Relaxed structures from a DFT study of Li on Cd's site at the coherent twin boundary on (111) in CdTe (F-43m)

They can include metastable forms and reference structures, such as a clean host or a free molecule. Learned potentials proposed many of the starting structures, and made any amorphous part.

A guest at one site (Cd119LiTe120, charge -1), relaxed in r2SCAN:
240
Lattice="13.9106 -8.0313 0 0 16.0625 0 0 0 37.8799" pbc="T T T"
Cd 6.953 -4.014 0.01
Cd 11.593 -4.016 0.009
Cd 0.003 0.001 0.021
Cd 4.635 0.001 0.022
Cd 9.271 0.001 0.01
Cd 2.319 4.012 0.021
Cd 6.956 4.015 0.008
Cd 11.595 4.017 0.01
Cd 0.001 8.028 0.01
Cd 4.637 8.028 0.009
Cd 9.277 8.032 0.011
Cd 2.319 12.046 0.009
Te 6.95 -4.011 2.84
Te 11.595 -4.017 2.835
Te 0.012 0.007 2.843
Te 4.625 0.007 2.844
Te 9.268 0.002 2.84
Te 2.318 4.002 2.843
Te 6.954 4.014 2.835
Te 11.597 4.02 2.84
Te 0.002 8.025 2.84
Te 4.636 8.024 2.84
Te 9.281 8.033 2.841
Te 2.319 12.049 2.835
Cd 9.274 -5.347 3.789
Cd 6.938 -1.328 3.799
Cd 11.586 -1.342 3.789
Cd 9.275 2.684 3.79
Cd 2.319 6.673 3.799
Cd 6.962 6.69 3.789
Cd 11.61 6.703 3.8
Cd 0.006 10.705 3.789
Cd 4.632 10.704 3.79
Cd 13.904 -5.35 3.853
Cd 4.645 2.683 3.85
Cd 2.318 14.715 3.851
Te 9.275 -5.354 6.622
Te 2.319 -1.252 6.646
Te 6.943 -1.33 6.63
Te 11.593 -1.338 6.622
Te 0.076 2.634 6.647
Te 4.564 2.635 6.645
Te 9.274 2.677 6.623
Te 2.319 6.677 6.63
Te 6.956 6.692 6.622
Te 11.607 6.701 6.631
Te 0.001 10.709 6.623
Te 4.638 10.71 6.623
Cd 11.643 -6.651 7.534
Cd 13.901 -2.741 7.534
Cd 6.905 1.38 7.534
Cd 4.648 5.289 7.534
Cd 0.063 13.408 7.535
Cd 4.576 13.411 7.534
Cd 9.263 -2.67 7.553
Li 2.321 1.339 7.578
Cd 11.593 1.339 7.562
Cd 9.287 5.362 7.553
Cd 2.32 9.356 7.553
Cd 6.956 9.37 7.562
Te 2.319 1.339 10.338
Te 11.603 -6.681 10.4
Te 9.27 -2.674 10.407
Te 13.907 -2.692 10.399
Te 6.944 1.35 10.399
Te 11.592 1.339 10.413
Te 4.64 5.34 10.399
Te 9.277 5.357 10.407
Te 2.318 9.366 10.406
Te 6.955 9.37 10.413
Te 0.015 13.391 10.401
Te 4.622 13.39 10.399
Cd 9.285 -5.357 11.336
Cd 2.319 -1.275 11.338
Cd 6.941 -1.33 11.321
Cd 11.601 -1.347 11.336
Cd 0.055 2.646 11.337
Cd 4.583 2.646 11.338
Cd 9.262 2.674 11.336
Cd 2.318 6.677 11.322
Cd 6.946 6.685 11.336
Cd 11.605 6.702 11.322
Cd 0.003 10.721 11.336
Cd 4.633 10.72 11.336
Te 9.272 -5.351 14.189
Te 13.908 -5.352 14.195
Te 6.95 -1.335 14.179
Te 11.589 -1.338 14.188
Te 4.64 2.679 14.195
Te 9.275 2.68 14.188
Te 2.318 6.687 14.179
Te 6.958 6.693 14.189
Te 11.597 6.696 14.18
Te 0.001 10.706 14.189
Te 4.635 10.706 14.188
Te 2.318 14.721 14.195
Cd 6.952 -4.011 15.121
Cd 11.593 -4.016 15.128
Cd 0.004 0.003 15.128
Cd 4.632 0.003 15.128
Cd 9.268 0 15.121
Cd 2.318 4.011 15.128
Cd 6.954 4.016 15.128
Cd 11.594 4.021 15.121
Cd 0.003 8.027 15.121
Cd 4.634 8.027 15.121
Cd 9.279 8.032 15.121
Cd 2.318 12.048 15.128
Te 6.953 -4.014 17.973
Te 11.589 -4.014 17.979
Te -0.001 0 17.98
Te 4.637 0 17.98
Te 9.272 0.001 17.973
Te 2.318 4.017 17.98
Te 6.958 4.017 17.979
Te 11.593 4.017 17.973
Te 0 8.029 17.973
Te 4.636 8.03 17.973
Te 9.275 8.032 17.973
Te 2.318 12.044 17.979
Cd 11.592 -6.692 18.919
Cd 4.635 -2.677 18.918
Cd 9.27 -2.676 18.917
Cd 2.318 1.339 18.919
Cd 6.955 1.34 18.918
Cd 11.592 1.338 18.912
Cd -0.001 5.354 18.918
Cd 4.637 5.354 18.918
Cd 9.276 5.356 18.918
Cd 2.318 9.367 18.917
Cd 6.955 9.37 18.912
Cd 0 13.385 18.919
Te 11.591 -6.692 21.766
Te 4.636 -2.678 21.766
Te 9.272 -2.676 21.764
Te 2.318 1.338 21.767
Te 6.956 1.339 21.766
Te 11.592 1.338 21.761
Te -0.001 5.354 21.766
Te 4.637 5.354 21.766
Te 9.275 5.355 21.765
Te 2.318 9.368 21.764
Te 6.955 9.37 21.761
Te 0 13.385 21.766
Cd 9.272 -5.354 22.709
Cd 2.318 -1.339 22.711
Cd 6.954 -1.338 22.711
Cd 11.591 -1.338 22.709
Cd -0.001 2.677 22.711
Cd 4.637 2.677 22.711
Cd 9.275 2.677 22.709
Cd 2.318 6.691 22.711
Cd 6.956 6.694 22.709
Cd 11.593 6.693 22.712
Cd -0.001 10.707 22.709
Cd 4.636 10.707 22.709
Te 9.273 -5.354 25.552
Te 2.318 -1.339 25.554
Te 6.955 -1.339 25.553
Te 11.591 -1.339 25.552
Te -0.001 2.677 25.554
Te 4.637 2.677 25.554
Te 9.274 2.677 25.552
Te 2.318 6.692 25.554
Te 6.956 6.693 25.552
Te 11.592 6.693 25.554
Te 0 10.707 25.552
Te 4.637 10.707 25.552
Cd 6.954 -4.016 26.507
Cd 11.591 -4.016 26.507
Cd 0 0 26.508
Cd 4.637 0 26.507
Cd 9.273 0 26.507
Cd 2.318 4.015 26.507
Cd 6.956 4.016 26.507
Cd 11.593 4.015 26.507
Cd -0.001 8.03 26.507
Cd 4.637 8.031 26.507
Cd 9.274 8.032 26.507
Cd 2.318 12.046 26.507
Te 6.956 -4.016 29.351
Te 11.592 -4.016 29.351
Te 0.001 0 29.352
Te 4.637 0 29.351
Te 9.274 0 29.351
Te 2.319 4.015 29.351
Te 6.956 4.016 29.351
Te 11.593 4.015 29.352
Te 0 8.031 29.351
Te 4.638 8.031 29.351
Te 9.274 8.031 29.351
Te 2.319 12.046 29.351
Cd 9.274 -5.354 30.306
Cd 2.319 -1.339 30.305
Cd 6.956 -1.339 30.305
Cd 11.592 -1.339 30.306
Cd 0 2.677 30.305
Cd 4.638 2.677 30.305
Cd 9.274 2.677 30.307
Cd 2.319 6.692 30.304
Cd 6.956 6.693 30.306
Cd 11.593 6.692 30.305
Cd 0.001 10.708 30.307
Cd 4.638 10.708 30.306
Te 9.274 -5.355 33.141
Te 2.319 -1.339 33.14
Te 6.955 -1.339 33.139
Te 11.592 -1.339 33.141
Te 0 2.677 33.14
Te 4.637 2.676 33.139
Te 9.274 2.677 33.141
Te 2.319 6.692 33.139
Te 6.956 6.692 33.141
Te 11.593 6.692 33.14
Te 0 10.708 33.141
Te 4.638 10.708 33.141
Cd 11.593 -6.693 34.098
Cd 4.637 -2.677 34.098
Cd 9.273 -2.677 34.098
Cd 2.319 1.338 34.099
Cd 6.955 1.338 34.098
Cd 11.593 1.338 34.1
Cd 0.001 5.353 34.098
Cd 4.637 5.353 34.098
Cd 9.275 5.354 34.098
Cd 2.319 9.368 34.098
Cd 6.956 9.369 34.1
Cd 0.001 13.385 34.099
Te 11.595 -6.693 36.929
Te 4.636 -2.675 36.929
Te 9.273 -2.677 36.929
Te 2.319 1.338 36.929
Te 6.953 1.338 36.929
Te 11.593 1.338 36.932
Te 0.002 5.352 36.929
Te 4.636 5.351 36.929
Te 9.276 5.355 36.93
Te 2.319 9.368 36.929
Te 6.956 9.369 36.932
Te 0.002 13.387 36.93

A guest at one site (Cd119LiTe120, charge -1), relaxed in r2SCAN:
240
Lattice="13.9106 -8.0313 0 0 16.0625 0 0 0 37.8799" pbc="T T T"
Cd 6.955 -4.016 0.005
Cd 11.593 -4.015 0.004
Cd 0.001 0 0.006
Cd 4.637 0.001 0.006
Cd 9.273 0 0.005
Cd 2.319 4.016 0.006
Cd 6.955 4.016 0.006
Cd 11.592 4.016 0.005
Cd 0 8.031 0.004
Cd 4.637 8.031 0.005
Cd 9.274 8.031 0.005
Cd 2.319 12.047 0.005
Te 6.955 -4.014 2.836
Te 11.594 -4.016 2.836
Te 0.001 0.001 2.837
Te 4.637 0.004 2.836
Te 9.273 0.001 2.837
Te 2.322 4.014 2.836
Te 6.952 4.014 2.836
Te 11.591 4.016 2.836
Te 0.001 8.03 2.836
Te 4.637 8.031 2.837
Te 9.273 8.03 2.836
Te 2.319 12.048 2.837
Cd 9.274 -5.354 3.793
Cd 2.321 -1.336 3.799
Cd 6.952 -1.336 3.799
Cd 11.591 -1.338 3.796
Cd 0.004 2.679 3.799
Cd 4.637 2.677 3.819
Cd 9.27 2.679 3.799
Cd 2.319 6.689 3.799
Cd 6.955 6.689 3.799
Cd 11.593 6.693 3.796
Cd 0 10.708 3.793
Cd 4.637 10.708 3.796
Te 9.274 -5.354 6.623
Te 2.321 -1.331 6.626
Te 6.953 -1.331 6.626
Te 11.594 -1.339 6.625
Te 0.008 2.675 6.625
Te 4.637 2.678 6.634
Te 9.266 2.675 6.625
Te 2.324 6.688 6.625
Te 6.95 6.687 6.625
Te 11.591 6.692 6.626
Te 0 10.709 6.623
Te 4.637 10.71 6.626
Cd 11.598 -6.689 7.581
Cd 4.637 -2.673 7.591
Cd 9.268 -2.674 7.581
Cd 2.32 1.339 7.644
Cd 6.954 1.34 7.643
Cd 11.587 1.342 7.581
Cd 0.004 5.352 7.591
Cd 4.637 5.354 7.642
Cd 9.27 5.352 7.591
Cd 2.318 9.364 7.581
Cd 6.956 9.363 7.581
Cd 0.006 13.389 7.581
Te 11.592 -6.692 10.419
Te 4.637 -2.662 10.426
Te 9.273 -2.677 10.419
Te 11.592 1.339 10.419
Te 2.39 1.38 10.444
Te 6.884 1.38 10.443
Te 0.013 5.347 10.426
Te 4.637 5.271 10.443
Te 9.261 5.347 10.426
Te 2.318 9.369 10.419
Te 6.955 9.37 10.419
Te 0 13.385 10.419
Cd 2.307 -1.276 11.327
Cd 6.966 -1.275 11.327
Cd 11.604 -1.346 11.346
Cd 0.049 2.637 11.327
Cd 9.224 2.637 11.327
Cd 2.379 6.669 11.328
Cd 6.895 6.67 11.327
Cd 11.58 6.686 11.347
Cd 4.636 10.723 11.346
Cd 9.273 -5.354 11.354
Li 4.637 2.676 11.356
Cd 0 10.708 11.354
Te 4.638 2.677 14.109
Te 9.274 -5.354 14.199
Te 2.331 -1.333 14.187
Te 6.943 -1.333 14.186
Te 11.587 -1.336 14.193
Te 0.011 2.684 14.186
Te 9.263 2.684 14.186
Te 2.318 6.679 14.186
Te 6.956 6.679 14.186
Te 11.597 6.696 14.194
Te 0 10.708 14.199
Te 4.637 10.703 14.194
Cd 6.952 -4.003 15.12
Cd 11.604 -4.019 15.12
Cd 0.014 0.008 15.116
Cd 9.259 0.008 15.116
Cd 4.637 0.067 15.117
Cd 2.376 3.981 15.115
Cd 6.898 3.982 15.117
Cd 11.579 4.012 15.12
Cd 0.009 8.022 15.119
Cd 4.637 8.015 15.116
Cd 9.264 8.022 15.12
Cd 2.321 12.059 15.12
Te 11.591 -4.014 17.974
Te 0.004 0.002 17.972
Te 4.637 -0.003 17.975
Te 9.27 0.002 17.972
Te 13.909 -0.001 17.973
Te 2.316 4.017 17.975
Te 6.958 4.017 17.976
Te 11.593 4.017 17.974
Te 4.637 8.027 17.972
Te 9.275 8.031 17.974
Te 2.32 12.045 17.974
Te 6.954 12.045 17.974
Cd 11.595 -6.693 18.909
Cd 4.637 -2.674 18.912
Cd 9.272 -2.675 18.908
Cd 2.324 1.342 18.913
Cd 6.95 1.341 18.912
Cd 11.589 1.339 18.908
Cd 4.637 5.347 18.912
Cd 0.002 5.353 18.912
Cd 9.271 5.353 18.912
Cd 2.319 9.367 18.908
Cd 6.954 9.367 18.909
Cd 0.002 13.388 18.909
Te 11.593 -6.692 21.76
Te 9.273 -2.677 21.76
Te 13.909 -2.676 21.763
Te 2.318 1.338 21.765
Te 6.956 1.338 21.764
Te 11.592 1.339 21.76
Te 4.637 5.354 21.764
Te 9.276 5.355 21.764
Te 2.318 9.368 21.76
Te 6.955 9.369 21.76
Te 0.001 13.386 21.761
Te 4.637 13.383 21.764
Cd 9.273 -5.354 22.701
Cd 2.319 -1.339 22.704
Cd 6.955 -1.339 22.704
Cd 11.59 -1.338 22.703
Cd 0 2.677 22.704
Cd 4.637 2.677 22.704
Cd 9.274 2.677 22.703
Cd 2.318 6.692 22.703
Cd 6.956 6.692 22.703
Cd 11.594 6.694 22.703
Cd 0 10.708 22.701
Cd 4.637 10.706 22.703
Te 9.273 -5.354 25.549
Te 11.591 -1.338 25.55
Te 0 10.708 25.549
Te 2.318 -1.339 25.551
Te 6.955 -1.339 25.551
Te -0.001 2.677 25.551
Te 4.637 2.677 25.552
Te 9.274 2.677 25.551
Te 2.318 6.693 25.551
Te 6.956 6.693 25.551
Te 11.593 6.693 25.55
Te 4.637 10.707 25.55
Cd 6.955 -4.017 26.5
Cd 11.591 -4.016 26.5
Cd 0 0 26.501
Cd 4.637 -0.001 26.501
Cd 9.273 0 26.5
Cd 2.318 4.015 26.5
Cd 6.955 4.015 26.5
Cd 11.593 4.016 26.5
Cd -0.001 8.031 26.5
Cd 4.637 8.03 26.5
Cd 9.274 8.031 26.5
Cd 2.318 12.046 26.5
Te 6.955 -4.016 29.348
Te 11.592 -4.016 29.348
Te 0 0 29.349
Te 4.637 0 29.349
Te 9.274 0 29.349
Te 2.318 4.016 29.349
Te 6.955 4.016 29.349
Te 11.592 4.016 29.348
Te 0 8.031 29.348
Te 4.637 8.031 29.349
Te 9.274 8.031 29.348
Te 2.318 12.046 29.348
Cd 9.274 -5.354 30.299
Cd 2.319 -1.339 30.299
Cd 6.955 -1.339 30.299
Cd 11.592 -1.339 30.298
Cd 0 2.677 30.299
Cd 4.637 2.677 30.299
Cd 9.274 2.677 30.299
Cd 2.318 6.693 30.298
Cd 6.956 6.693 30.298
Cd 11.592 6.692 30.299
Cd 0 10.708 30.299
Cd 4.637 10.708 30.299
Te 9.274 -5.354 33.138
Te 2.319 -1.339 33.138
Te 6.955 -1.339 33.137
Te 11.592 -1.339 33.137
Te 0 2.677 33.137
Te 4.637 2.677 33.137
Te 9.274 2.677 33.137
Te 2.318 6.693 33.137
Te 6.955 6.693 33.137
Te 11.592 6.693 33.137
Te 0 10.708 33.138
Te 4.637 10.708 33.137
Cd 11.592 -6.693 34.092
Cd 4.637 -2.677 34.092
Cd 9.274 -2.677 34.091
Cd 2.318 1.338 34.091
Cd 6.955 1.338 34.091
Cd 11.592 1.338 34.091
Cd 0 5.354 34.091
Cd 4.637 5.354 34.091
Cd 9.274 5.354 34.091
Cd 2.319 9.37 34.091
Cd 6.955 9.37 34.091
Cd 0 13.385 34.092
Te 11.593 -6.693 36.927
Te 4.637 -2.677 36.927
Te 9.274 -2.677 36.927
Te 2.318 1.339 36.926
Te 6.955 1.339 36.926
Te 11.592 1.339 36.927
Te 0 5.354 36.926
Te 4.637 5.354 36.926
Te 9.273 5.354 36.926
Te 2.319 9.37 36.927
Te 6.956 9.37 36.927
Te 0 13.386 36.927

A guest at one site (Cd119LiTe120, charge -1), relaxed in r2SCAN:
240
Lattice="13.9106 -8.0313 0 0 16.0625 0 0 0 37.8799" pbc="T T T"
Cd 11.592 -4.009 0.004
Cd 0.017 0.01 0.012
Cd 9.257 0.009 0.012
Cd 13.905 -0.003 0.004
Cd 11.592 4.022 0.004
Cd 4.637 8.012 0.012
Cd 9.28 8.028 0.004
Cd 2.324 12.043 0.004
Cd 6.95 12.043 0.004
Cd 4.637 -0.009 0.067
Cd 2.311 4.019 0.067
Cd 6.963 4.02 0.067
Te 6.955 -4.015 2.837
Te 11.594 -4.016 2.837
Te 0.013 0.007 2.844
Te 9.261 0.008 2.843
Te 11.591 4.015 2.837
Te 0.001 8.03 2.837
Te 4.637 8.016 2.843
Te 9.273 8.03 2.837
Te 2.319 12.048 2.837
Te 4.637 0.085 2.862
Te 2.393 3.973 2.863
Te 6.881 3.972 2.863
Cd 2.378 -1.314 3.745
Cd 6.895 -1.314 3.744
Cd 0.052 2.717 3.745
Cd 9.223 2.717 3.744
Cd 2.309 6.629 3.744
Cd 6.964 6.628 3.744
Cd 9.274 -5.354 3.769
Cd 11.58 -1.332 3.764
Li 4.637 2.676 3.78
Cd 11.604 6.699 3.764
Cd 0.001 10.708 3.77
Cd 4.638 10.695 3.764
Te 4.637 2.677 6.531
Te 9.274 -5.354 6.615
Te 2.318 -1.326 6.604
Te 6.957 -1.326 6.604
Te 11.597 -1.341 6.612
Te 0.011 2.67 6.604
Te 9.263 2.669 6.604
Te 2.33 6.687 6.604
Te 6.944 6.687 6.604
Te 11.588 6.69 6.612
Te 0 10.709 6.615
Te 4.637 10.713 6.612
Cd 11.604 -6.689 7.542
Cd 4.637 -2.661 7.537
Cd 9.265 -2.669 7.542
Cd 11.581 1.342 7.542
Cd 2.375 1.371 7.539
Cd 6.899 1.371 7.539
Cd 0.015 5.346 7.537
Cd 4.637 5.29 7.539
Cd 9.26 5.346 7.538
Cd 2.321 9.358 7.542
Cd 6.953 9.358 7.542
Cd 0.009 13.394 7.543
Te 11.593 -6.692 10.401
Te 4.637 -2.677 10.399
Te 9.272 -2.677 10.401
Te 2.318 1.338 10.404
Te 6.956 1.338 10.403
Te 11.591 1.339 10.401
Te 0.001 5.354 10.399
Te 4.637 5.354 10.403
Te 9.274 5.354 10.399
Te 2.318 9.368 10.401
Te 6.956 9.368 10.401
Te 0.001 13.386 10.402
Cd 9.274 -5.354 11.337
Cd 2.32 -1.335 11.339
Cd 6.954 -1.335 11.339
Cd 11.593 -1.339 11.336
Cd 0.004 2.677 11.339
Cd 4.637 2.677 11.337
Cd 9.27 2.677 11.339
Cd 2.321 6.689 11.339
Cd 6.953 6.69 11.339
Cd 11.591 6.692 11.337
Cd 0 10.708 11.338
Cd 4.637 10.71 11.336
Te 9.274 -5.354 14.188
Te 2.319 -1.339 14.19
Te 6.955 -1.339 14.19
Te 11.591 -1.338 14.187
Te 0 2.678 14.19
Te 4.637 2.677 14.191
Te 9.274 2.678 14.19
Te 2.317 6.692 14.19
Te 6.957 6.693 14.19
Te 11.593 6.693 14.188
Te 0 10.708 14.188
Te 4.637 10.707 14.187
Cd 6.955 -4.016 15.13
Cd 11.592 -4.015 15.13
Cd 0.001 0.001 15.13
Cd 4.637 0.001 15.131
Cd 9.273 0.001 15.129
Cd 2.32 4.015 15.132
Cd 6.955 4.015 15.131
Cd 11.593 4.017 15.13
Cd -0.001 8.031 15.13
Cd 4.637 8.03 15.129
Cd 9.275 8.031 15.13
Cd 2.319 12.046 15.13
Te 6.955 -4.016 17.977
Te 11.592 -4.015 17.977
Te 0 0 17.977
Te 4.637 0 17.979
Te 9.274 0 17.977
Te 2.318 4.016 17.979
Te 6.956 4.016 17.979
Te 11.593 4.016 17.978
Te -0.001 8.031 17.977
Te 4.637 8.031 17.977
Te 9.274 8.032 17.978
Te 2.319 12.046 17.978
Cd 11.593 -6.692 18.923
Cd 4.637 -2.677 18.923
Cd 9.273 -2.677 18.923
Cd 2.319 1.339 18.924
Cd 6.955 1.339 18.924
Cd 11.592 1.339 18.923
Cd 0 5.354 18.923
Cd 4.637 5.354 18.924
Cd 9.274 5.355 18.923
Cd 2.318 9.369 18.923
Cd 6.955 9.369 18.923
Cd 0.001 13.386 18.923
Te 11.592 -6.692 21.767
Te 4.637 -2.677 21.767
Te 9.274 -2.677 21.766
Te 2.318 1.339 21.767
Te 6.956 1.339 21.767
Te 11.592 1.339 21.766
Te 0 5.354 21.767
Te 4.637 5.355 21.767
Te 9.274 5.355 21.767
Te 2.318 9.37 21.766
Te 6.955 9.37 21.766
Te 0 13.386 21.767
Cd 9.274 -5.354 22.716
Cd 2.319 -1.339 22.717
Cd 6.955 -1.339 22.716
Cd 11.592 -1.338 22.716
Cd 0 2.677 22.717
Cd 4.637 2.677 22.717
Cd 9.274 2.677 22.716
Cd 2.318 6.693 22.716
Cd 6.956 6.693 22.716
Cd 11.592 6.693 22.717
Cd 0 10.708 22.716
Cd 4.637 10.708 22.716
Te 9.274 -5.354 25.555
Te 2.319 -1.339 25.556
Te 6.955 -1.339 25.555
Te 11.592 -1.339 25.555
Te 0 2.677 25.556
Te 4.637 2.677 25.555
Te 9.274 2.678 25.555
Te 2.318 6.693 25.555
Te 6.956 6.693 25.555
Te 11.592 6.693 25.556
Te 0 10.708 25.555
Te 4.637 10.709 25.555
Cd 6.955 -4.016 26.514
Cd 11.592 -4.016 26.514
Cd 0 0 26.513
Cd 4.637 0 26.514
Cd 9.274 0 26.513
Cd 2.318 4.016 26.514
Cd 6.955 4.016 26.514
Cd 11.593 4.016 26.515
Cd 0 8.032 26.514
Cd 4.637 8.031 26.513
Cd 9.274 8.032 26.514
Cd 2.318 12.047 26.514
Te 6.956 -4.016 29.355
Te 11.592 -4.016 29.355
Te 0.001 0 29.353
Te 4.637 0 29.353
Te 9.274 0 29.353
Te 2.319 4.016 29.354
Te 6.955 4.016 29.353
Te 11.593 4.016 29.355
Te 0 8.032 29.355
Te 4.637 8.031 29.353
Te 9.274 8.031 29.355
Te 2.319 12.047 29.355
Cd 9.274 -5.354 30.314
Cd 2.319 -1.338 30.313
Cd 6.955 -1.338 30.313
Cd 11.592 -1.338 30.312
Cd 0.001 2.677 30.313
Cd 4.637 2.677 30.314
Cd 9.273 2.677 30.313
Cd 2.319 6.692 30.313
Cd 6.955 6.692 30.313
Cd 11.593 6.693 30.312
Cd 0 10.709 30.314
Cd 4.637 10.707 30.312
Te 9.274 -5.354 33.146
Te 2.32 -1.336 33.143
Te 6.955 -1.336 33.143
Te 11.591 -1.338 33.143
Te 0.003 2.676 33.143
Te 4.637 2.677 33.143
Te 9.271 2.676 33.143
Te 2.32 6.69 33.143
Te 6.954 6.69 33.143
Te 11.594 6.693 33.143
Te 0 10.708 33.146
Te 4.637 10.707 33.143
Cd 11.595 -6.692 34.104
Cd 4.637 -2.678 34.103
Cd 9.272 -2.675 34.104
Cd 2.321 1.34 34.115
Cd 6.953 1.34 34.116
Cd 11.59 1.34 34.104
Cd 0 5.354 34.103
Cd 4.637 5.351 34.115
Cd 9.274 5.354 34.103
Cd 2.319 9.367 34.104
Cd 6.955 9.367 34.104
Cd 0.003 13.387 34.104
Te 11.598 -6.691 36.934
Te 4.637 -2.675 36.929
Te 9.269 -2.673 36.934
Te 2.331 1.345 36.938
Te 6.943 1.346 36.938
Te 11.586 1.34 36.934
Te 4.637 5.34 36.938
Te 0.003 5.353 36.929
Te 9.271 5.352 36.929
Te 2.32 9.364 36.934
Te 6.954 9.363 36.934
Te 0.005 13.389 36.934
